Relaxed structures from a DFT study of the 180° domain wall on (21-30) in wurtzite Al0.750Y0.250N

They can include metastable forms and reference structures, such as a clean host or a free molecule. Learned potentials proposed many of the starting structures, and made any amorphous part.

The alloy with the wall at one place (81 Al, 108 N and 27 Y atoms), relaxed in r2SCAN+rVV10:
216
Lattice="10.3202 0 0 0 8.6614 0 0.1416 3.1331 28.961" pbc="T T T"
Al 4.669 0.31 0.255
Al 10.121 0.191 0.379
N 2.759 0.297 0.36
N 8.247 8.635 0.488
N 0.224 1.935 0.734
N 5.194 2.132 0.665
Y 7.45 1.966 0.831
Al 2.16 2.109 0.785
Al 4.821 5.863 1.386
N 5.449 7.676 1.426
N 2.808 5.935 1.513
N 7.712 5.77 1.574
Y 9.989 5.963 1.653
Al 7.33 7.623 1.701
Al 2.241 7.771 1.813
N 0.392 7.95 1.911
Al 4.698 2.839 2.422
N 2.748 2.759 2.543
Y 10.081 2.778 2.683
N 7.869 2.889 2.726
N 5.278 4.636 2.811
Al 7.24 4.591 2.965
Al 2.362 4.681 2.971
N 0.542 4.727 3.252
N 7.952 8.583 3.362
Y 4.915 8.368 3.466
N 2.705 8.319 3.586
Al 9.989 8.437 3.582
N 5.388 1.835 3.878
Al 2.269 1.488 3.974
Al 7.299 1.672 3.999
N 0.416 1.343 4.131
Al 4.798 5.192 4.595
N 8.178 4.937 4.671
N 2.902 5.306 4.735
Al 10.085 5.263 4.838
N 5.559 6.837 4.854
Al 2.113 7.137 4.964
Y 7.721 7.074 5.013
N 10.341 7.162 5.084
Al 4.799 2.274 5.606
N 2.794 2.187 5.687
N 7.86 2.133 5.761
Y 10.049 2.284 5.935
N 5.424 4.05 5.998
Al 2.354 4.03 6.097
Al 7.353 3.959 6.076
N 0.498 4.382 6.328
N 2.676 7.827 6.622
N 5.522 1.045 6.802
Y 4.919 7.634 6.756
Al 9.888 7.727 7.015
Al 2.155 0.909 7.078
N 7.931 7.788 7.13
Al 7.373 0.963 7.163
N 0.253 9.416 7.411
Al 4.926 4.545 7.771
N 8.023 4.634 7.797
N 3.033 4.302 7.863
Al 9.902 4.713 7.944
Y 2.249 6.32 8.222
N 5.429 6.246 8.426
Al 7.38 6.406 8.362
N 10.353 6.493 8.389
N 2.632 1.564 8.758
Y 4.858 1.595 8.792
N 7.947 1.569 8.918
Al 9.854 1.496 8.999
N 5.698 3.521 9.061
Al 2.062 3.278 9.2
N 0.128 3.359 9.239
Al 7.506 3.428 9.237
Al 4.92 7.004 10.093
N 7.94 7.002 10.088
Al 9.785 7.045 10.098
N 5.619 8.693 10.081
N 3.014 6.797 10.292
Al 7.509 8.865 10.255
Y 2.1 8.849 10.35
N 10.168 8.924 10.426
Y 4.688 4.226 10.85
N 2.441 3.898 10.991
N 8.039 4.031 11.01
Al 9.959 3.976 11.045
N 0.112 5.816 11.392
Al 2.029 5.668 11.462
Al 7.413 5.838 11.487
N 5.539 6.102 11.613
Y 5.219 9.368 12.119
N 7.838 9.55 12.149
Al 9.789 9.599 12.14
N 2.916 9.751 12.109
N 5.53 2.809 12.184
N 0.178 2.702 12.44
Al 2.138 2.712 12.428
Al 7.383 2.85 12.351
N 2.06 6.077 13.29
Al 0.175 6.315 13.259
N 7.565 6.425 13.302
Al 5.557 6.485 13.447
N 10.084 8.234 13.504
Y 2.651 8.204 13.629
Al 8.095 8.181 13.588
N 4.851 8.131 13.915
N 7.409 3.523 14.095
Y 5.119 3.347 14.245
N 2.421 3.248 14.341
Al 0.298 3.303 14.252
N 9.976 5.076 14.646
Al 8.068 5.168 14.614
Al 2.763 5.101 14.713
N 4.69 5.428 14.793
N 7.392 8.635 15.237
Al 0.218 8.911 15.265
N 10.027 2.037 15.472
Al 5.522 8.738 15.506
N 2.079 9.066 15.574
Y 7.834 2.08 15.676
Al 2.943 2.029 15.871
N 4.93 1.863 15.959
N 7.443 5.732 16.365
Al 0.195 5.785 16.371
N 2.08 5.465 16.451
Al 5.536 5.793 16.468
N 9.935 7.581 16.463
Al 8.008 7.568 16.636
Y 2.914 7.526 16.902
N 5.122 7.579 16.944
Y 0.333 2.882 17.446
N 2.556 2.685 17.641
Al 5.433 2.714 17.638
N 7.38 2.859 17.715
N 4.856 4.588 17.792
Al 2.97 4.52 17.88
Al 7.98 4.663 17.856
N 9.895 4.879 17.94
N 7.554 8.475 18.289
Y 0.16 8.355 18.511
Al 5.583 8.365 18.566
N 2.417 8.366 18.874
Al 7.977 10.215 18.938
N 4.916 10.099 18.979
Al 3.021 10.143 19.059
N 9.87 10.411 19.155
N 7.256 5.148 19.479
Al 5.414 5.154 19.546
Al 0.478 5.298 19.631
N 2.433 5.312 19.592
N 9.978 6.896 20.024
Al 3.13 7.128 20.098
N 5.119 7.114 20.089
Y 7.776 7.147 20.102
N 7.291 10.494 20.651
Al 5.452 10.743 20.678
Al 0.464 10.897 20.748
N 4.774 3.883 20.804
N 2.375 10.772 20.779
Y 8.267 3.838 20.925
Al 2.841 4.002 21.034
N 0.224 4.097 21.105
Y 0.402 7.81 21.805
N 2.645 7.754 21.807
Al 5.499 7.854 21.995
N 9.863 9.854 22.009
N 7.437 7.849 22.226
Al 3.093 9.601 22.166
N 4.961 9.671 22.193
Al 7.974 9.661 22.174
Y 5.422 4.657 22.808
N 7.646 4.735 22.827
Al 0.48 4.716 22.925
N 2.504 4.681 22.917
Al 3.004 6.594 23.25
Al 8.147 6.454 23.309
N 10.068 6.434 23.363
N 4.86 6.725 23.354
N 7.441 10.499 23.801
N 2.613 10.192 23.909
Y 0.385 10.259 23.993
Al 5.501 10.266 23.964
Al 8.12 3.573 24.222
Al 3.035 3.344 24.314
N 10.044 3.624 24.308
N 4.889 3.307 24.473
N 2.291 7.285 24.859
N 7.424 6.838 24.975
Al 0.384 7.082 25.007
Al 5.56 7.07 25.053
Y 7.914 8.886 25.338
Al 3.071 8.976 25.326
N 5.042 8.943 25.393
N 10.159 8.806 25.585
N 7.447 4.095 25.926
N 2.327 3.789 25.99
Al 0.45 4 26.022
Al 5.566 3.994 26.094
N 10.108 5.747 26.223
Al 8.102 5.799 26.329
Y 2.917 5.875 26.486
N 5.12 5.859 26.477
N 2.477 9.5 27.171
Al 0.537 9.6 27.175
Al 5.412 9.57 27.224
N 7.225 9.403 27.346
Y 8.222 11.292 27.394
N 4.905 11.442 27.438
N 0.164 11.444 27.458
Al 2.9 11.37 27.455
N 7.691 6.573 28.089
Al 5.623 6.543 28.176
Y 10.419 6.609 28.18
N 2.361 6.631 28.48
N 9.903 8.721 28.499
N 4.924 8.278 28.572
Al 8.018 8.4 28.642
Al 3.021 8.343 28.66

The alloy with the wall at one place (81 Al, 108 N and 27 Y atoms), relaxed in r2SCAN+rVV10:
216
Lattice="10.3202 0 0 0 8.6614 0 0.1416 3.1331 28.961" pbc="T T T"
Al 4.681 0.307 0.254
Al 10.132 0.19 0.375
N 2.77 0.294 0.359
N 8.258 8.634 0.489
N 0.235 1.935 0.729
N 5.205 2.13 0.668
Y 7.461 1.966 0.83
Al 2.171 2.108 0.781
Al 4.828 5.86 1.387
N 5.458 7.672 1.428
N 2.814 5.931 1.512
N 7.727 5.767 1.574
Y 10.006 5.959 1.642
Al 7.341 7.62 1.701
Al 2.25 7.77 1.813
N 0.4 7.949 1.91
Al 4.707 2.839 2.427
N 2.755 2.758 2.543
Y 10.091 2.776 2.677
N 7.877 2.887 2.729
N 5.286 4.636 2.819
Al 7.25 4.591 2.966
Al 2.367 4.68 2.974
N 0.545 4.726 3.253
N 7.954 8.583 3.364
Y 4.924 8.369 3.467
N 2.712 8.318 3.589
Al 9.992 8.435 3.58
N 5.391 1.838 3.892
Al 2.274 1.487 3.974
Al 7.303 1.674 4.003
N 0.421 1.341 4.128
Al 4.803 5.19 4.607
N 8.176 4.937 4.676
N 2.905 5.305 4.739
Al 10.085 5.264 4.837
N 5.56 6.838 4.86
Al 2.113 7.136 4.967
Y 7.722 7.075 5.017
N 10.342 7.163 5.085
Al 4.799 2.276 5.622
N 2.793 2.189 5.689
N 7.859 2.136 5.769
Y 10.05 2.287 5.929
N 5.42 4.054 6.029
Al 2.354 4.033 6.104
Al 7.349 3.963 6.083
N 0.494 4.385 6.329
N 2.666 7.825 6.629
N 5.52 1.043 6.821
Y 4.909 7.632 6.759
Al 9.891 7.732 7.017
Al 2.156 0.913 7.078
N 7.937 7.795 7.13
Al 7.373 0.964 7.167
N 0.248 9.424 7.415
Al 4.919 4.559 7.814
N 8.009 4.638 7.802
N 3.028 4.307 7.87
Al 9.893 4.713 7.941
Y 2.24 6.315 8.232
N 5.444 6.273 8.447
Al 7.388 6.421 8.368
N 10.341 6.492 8.397
N 2.651 1.569 8.748
Y 4.87 1.597 8.818
N 7.917 1.574 8.936
Al 9.836 1.501 9
N 5.664 3.545 9.138
Al 2.067 3.272 9.217
N 0.124 3.364 9.232
Al 7.486 3.448 9.247
Al 4.925 7.008 10.128
N 7.936 7.027 10.096
Al 9.795 7.063 10.103
N 5.564 8.725 10.188
N 3.028 6.779 10.29
Y 2.12 8.844 10.325
Al 7.451 8.882 10.292
N 10.19 8.932 10.414
N 2.423 3.844 11.016
Al 9.968 3.998 11.021
N 8.026 4.065 10.99
Y 4.687 4.202 10.962
N 0.203 5.849 11.435
Al 2.105 5.64 11.503
Al 7.394 5.877 11.503
N 5.541 6.144 11.702
N 7.835 9.564 12.139
Al 9.789 9.619 12.103
N 2.822 9.733 12.134
Al 7.403 2.862 12.345
Y 5.118 9.352 12.256
N 0.082 2.73 12.435
N 5.561 2.809 12.353
Al 2.042 2.701 12.526
N 2.806 5.919 13.234
Al 9.925 6.332 13.185
N 8.063 6.414 13.174
Al 4.684 6.397 13.39
Al 8.092 8.231 13.544
N 10.119 8.296 13.494
Y 2.336 8.197 13.605
N 7.839 3.573 14.028
N 4.527 8.126 14.019
Al 9.75 3.367 14.12
Y 4.857 3.424 14.297
N 2.606 3.152 14.359
N 0.119 5.103 14.546
Al 2.031 4.904 14.633
Al 7.385 5.324 14.553
N 5.509 5.443 14.728
N 7.32 8.568 15.168
Al 0.125 8.977 15.283
N 9.819 2.043 15.446
Al 5.467 8.664 15.481
N 1.968 9.095 15.623
Y 7.623 2.057 15.687
Al 2.948 1.985 15.872
N 4.994 1.851 15.951
N 2.086 5.459 16.449
Al 0.162 5.809 16.374
N 7.559 5.758 16.437
N 9.909 7.597 16.444
Al 5.657 5.817 16.545
Al 8.018 7.587 16.626
Y 2.924 7.51 16.827
N 5.127 7.561 16.958
Y 0.353 2.865 17.332
N 2.59 2.681 17.627
Al 5.429 2.721 17.663
N 7.375 2.877 17.724
N 4.878 4.594 17.78
Al 2.986 4.521 17.861
Al 8.042 4.653 17.873
N 9.943 4.846 17.927
N 7.547 8.511 18.253
Y 0.214 8.37 18.473
Al 5.583 8.375 18.563
N 2.465 8.349 18.83
Al 8.009 10.23 18.919
Al 3.033 10.136 19.044
N 4.924 10.101 18.983
N 9.908 10.426 19.103
Al 5.441 5.159 19.548
N 7.287 5.157 19.483
Al 0.508 5.286 19.608
N 2.462 5.304 19.583
N 10.01 6.9 19.975
Al 3.153 7.12 20.073
N 5.143 7.113 20.082
Y 7.807 7.169 20.064
N 7.318 10.491 20.637
Al 0.482 2.24 20.711
Al 5.477 10.74 20.674
N 4.803 3.882 20.797
N 2.392 10.767 20.764
Y 8.282 3.842 20.933
Al 2.867 3.996 21.019
N 0.238 4.098 21.093
Y 0.418 7.8 21.774
N 2.661 7.75 21.786
Al 5.524 7.847 21.978
N 9.884 9.847 21.975
N 7.463 7.84 22.201
Al 3.111 9.596 22.15
N 4.982 9.666 22.184
Al 7.997 9.654 22.158
Y 5.435 4.655 22.806
N 7.658 4.731 22.833
Al 0.501 4.712 22.912
N 2.526 4.676 22.905
Al 3.022 6.594 23.233
N 10.087 6.431 23.346
Al 8.165 6.452 23.297
N 4.878 6.727 23.344
N 7.465 10.489 23.79
N 2.629 10.187 23.896
Y 0.399 10.251 23.965
Al 5.52 10.26 23.956
Al 8.138 3.566 24.218
Al 3.051 3.338 24.306
N 10.064 3.617 24.296
N 4.907 3.3 24.469
N 2.308 7.281 24.846
N 7.441 6.839 24.965
Al 0.401 7.079 24.991
Al 5.576 7.07 25.045
Y 7.934 8.885 25.337
Al 3.085 8.974 25.316
N 5.056 8.94 25.388
N 10.179 8.806 25.57
N 7.463 4.09 25.921
N 2.343 3.785 25.984
Al 0.464 3.995 26.011
Al 5.581 3.99 26.089
N 10.124 5.744 26.21
Al 8.116 5.796 26.319
Y 2.931 5.873 26.475
N 5.135 5.856 26.471
N 2.491 9.497 27.165
Al 0.551 9.598 27.164
Al 5.424 9.567 27.221
N 7.237 9.401 27.344
Y 8.233 11.291 27.395
Al 2.914 11.368 27.45
N 4.92 11.44 27.437
N 0.175 11.443 27.454
N 7.703 6.568 28.083
Al 5.634 6.54 28.173
Y 10.432 6.605 28.168
N 2.375 6.627 28.472
N 9.915 8.717 28.488
N 4.936 8.275 28.572
Al 8.03 8.396 28.638
Al 3.032 8.34 28.655

The alloy with the wall at one place (81 Al, 108 N and 27 Y atoms), relaxed in r2SCAN+rVV10:
216
Lattice="10.3202 0 0 0 8.6614 0 0.1416 3.1331 28.961" pbc="T T T"
Al 4.659 0.311 0.255
Al 10.112 0.188 0.379
N 2.749 0.295 0.357
N 8.238 8.63 0.486
N 0.215 1.933 0.731
N 5.183 2.132 0.661
Y 7.439 1.963 0.828
Al 2.15 2.106 0.784
Al 4.814 5.861 1.391
N 5.434 7.678 1.428
N 2.802 5.932 1.514
N 7.688 5.769 1.576
Y 9.963 5.966 1.666
Al 7.315 7.624 1.7
Al 2.232 7.766 1.812
N 0.384 7.949 1.91
Al 4.685 2.835 2.42
N 2.735 2.753 2.541
Y 10.07 2.773 2.681
N 7.858 2.886 2.721
N 5.263 4.628 2.817
Al 7.223 4.585 2.966
Al 2.35 4.677 2.97
N 0.53 4.722 3.247
N 7.939 8.581 3.357
Y 4.903 8.364 3.471
N 2.694 8.313 3.585
Al 9.977 8.433 3.581
N 5.375 1.835 3.875
Al 2.256 1.481 3.973
Al 7.286 1.669 3.994
N 0.405 1.338 4.128
Al 4.784 5.176 4.608
N 8.16 4.927 4.671
N 2.888 5.296 4.735
Al 10.069 5.253 4.834
N 5.546 6.822 4.848
Al 2.096 7.127 4.961
Y 7.706 7.066 5.005
N 10.327 7.153 5.075
Al 4.783 2.267 5.603
N 2.779 2.177 5.686
N 7.845 2.126 5.755
Y 10.032 2.275 5.932
N 5.404 4.037 6.032
Al 7.333 3.949 6.08
Al 2.338 4.021 6.097
N 0.478 4.371 6.32
N 2.653 7.816 6.619
Y 4.896 7.613 6.747
N 5.511 1.023 6.78
Al 9.874 7.716 7.009
Al 2.132 0.898 7.073
N 7.922 7.777 7.116
Al 7.359 0.948 7.152
N 0.232 9.406 7.408
Al 4.904 4.538 7.828
N 7.99 4.612 7.802
N 3.014 4.292 7.858
Al 9.877 4.694 7.935
Y 2.229 6.305 8.22
N 5.43 6.251 8.421
Al 7.369 6.398 8.35
N 10.333 6.471 8.377
N 2.616 1.553 8.751
Y 4.835 1.583 8.758
N 7.902 1.565 8.91
Al 9.811 1.489 8.99
N 0.113 3.349 9.219
Al 2.056 3.273 9.204
N 5.634 3.517 9.171
Al 7.464 3.421 9.255
Al 4.92 6.997 10.097
N 7.929 6.992 10.068
Al 9.78 7.032 10.083
N 5.572 8.718 10.108
N 3.012 6.815 10.266
Y 2.054 8.844 10.329
Al 7.46 8.858 10.267
N 10.119 8.905 10.394
N 2.421 3.872 10.995
N 8.017 4.026 11.002
Al 9.952 3.969 11.012
Y 4.703 4.161 11.032
N 0.195 5.825 11.426
Al 2.12 5.671 11.488
Al 7.406 5.836 11.467
N 5.564 6.102 11.619
Y 5.09 9.487 12.117
N 7.762 9.515 12.146
Al 9.71 9.509 12.127
N 2.857 9.748 12.113
N 0.068 2.655 12.374
Al 1.998 2.695 12.434
Al 7.452 2.845 12.422
N 5.603 2.885 12.528
N 2.95 6.014 13.215
N 8.001 6.417 13.168
Al 9.875 6.407 13.153
Al 4.876 6.385 13.345
N 0.094 8.237 13.376
Al 7.335 8.143 13.562
Y 2.336 8.201 13.561
N 5.391 8.144 13.861
Al 9.967 3.352 14.105
N 8.075 3.518 14.077
N 2.429 3.217 14.228
Y 4.698 3.345 14.453
Al 2.051 5 14.548
N 0.15 5.176 14.507
Al 7.451 5.236 14.552
N 5.559 5.335 14.708
Al 9.929 8.801 15.088
N 8.062 8.638 15.158
N 0.076 1.967 15.462
Al 4.888 8.903 15.521
N 2.956 9.089 15.452
Al 2.09 2.041 15.669
Y 7.677 2.047 15.701
N 5.485 1.941 15.972
N 2.161 5.423 16.378
Al 0.268 5.787 16.358
N 7.578 5.813 16.429
Al 5.652 5.862 16.489
N 10.195 7.6 16.506
Al 8.149 7.583 16.659
Y 2.818 7.483 16.94
N 5.056 7.594 16.901
N 2.373 2.66 17.552
Al 5.586 2.76 17.649
Y 0.117 2.888 17.552
N 7.599 2.92 17.775
Al 2.968 4.459 17.793
N 4.891 4.579 17.75
Al 8.06 4.753 17.894
N 9.963 4.961 17.96
N 7.575 8.509 18.251
Al 5.578 8.403 18.498
Y 0.189 8.365 18.587
N 2.42 8.402 18.896
N 4.924 10.154 18.93
Al 3.003 10.185 18.981
Al 8.007 10.209 18.99
N 9.869 10.371 19.274
Al 5.406 5.181 19.529
N 7.254 5.192 19.487
N 2.469 5.331 19.55
Al 0.524 5.33 19.653
N 9.969 6.897 20.077
Al 3.149 7.156 20.095
N 5.13 7.153 20.063
Y 7.762 7.19 20.108
N 7.28 10.5 20.669
Al 5.438 10.758 20.667
Al 0.49 2.25 20.806
N 4.787 3.908 20.792
N 2.398 10.798 20.757
Y 8.274 3.856 20.912
Al 2.857 4.023 21.016
N 0.241 4.114 21.109
Y 0.401 7.829 21.845
N 2.648 7.764 21.805
Al 5.501 7.874 21.994
N 9.872 9.878 22.069
N 7.439 7.866 22.236
Al 3.094 9.617 22.151
N 4.959 9.688 22.186
Al 7.977 9.681 22.199
Y 5.428 4.665 22.805
N 7.653 4.739 22.82
Al 0.483 4.727 22.932
N 2.51 4.694 22.91
Al 3.008 6.603 23.246
Al 8.147 6.458 23.311
N 4.864 6.735 23.346
N 10.065 6.437 23.378
N 7.431 10.511 23.816
N 2.618 10.2 23.901
Y 0.395 10.273 24.042
Al 5.495 10.277 23.966
Al 8.119 3.582 24.225
Al 3.036 3.355 24.309
N 10.041 3.64 24.314
N 4.887 3.319 24.471
N 2.287 7.291 24.855
N 7.419 6.838 24.975
Al 0.38 7.085 25.02
Al 5.556 7.074 25.052
Y 7.908 8.887 25.34
Al 3.072 8.98 25.324
N 5.038 8.947 25.391
N 10.149 8.8 25.605
N 7.443 4.101 25.929
N 2.32 3.791 25.986
Al 0.444 4.009 26.029
Al 5.562 4 26.095
N 10.105 5.751 26.234
Al 8.097 5.804 26.334
Y 2.91 5.879 26.485
N 5.112 5.864 26.474
N 2.471 9.501 27.17
Al 0.531 9.598 27.189
Al 5.405 9.573 27.226
N 7.218 9.403 27.346
Y 8.216 11.292 27.391
N 4.899 11.445 27.436
N 0.158 11.444 27.457
Al 2.893 11.372 27.453
N 7.682 6.576 28.09
Al 5.614 6.545 28.176
Y 10.412 6.615 28.188
N 2.354 6.632 28.479
N 9.893 8.726 28.513
N 4.917 8.28 28.573
Al 8.006 8.402 28.646
Al 3.015 8.343 28.662
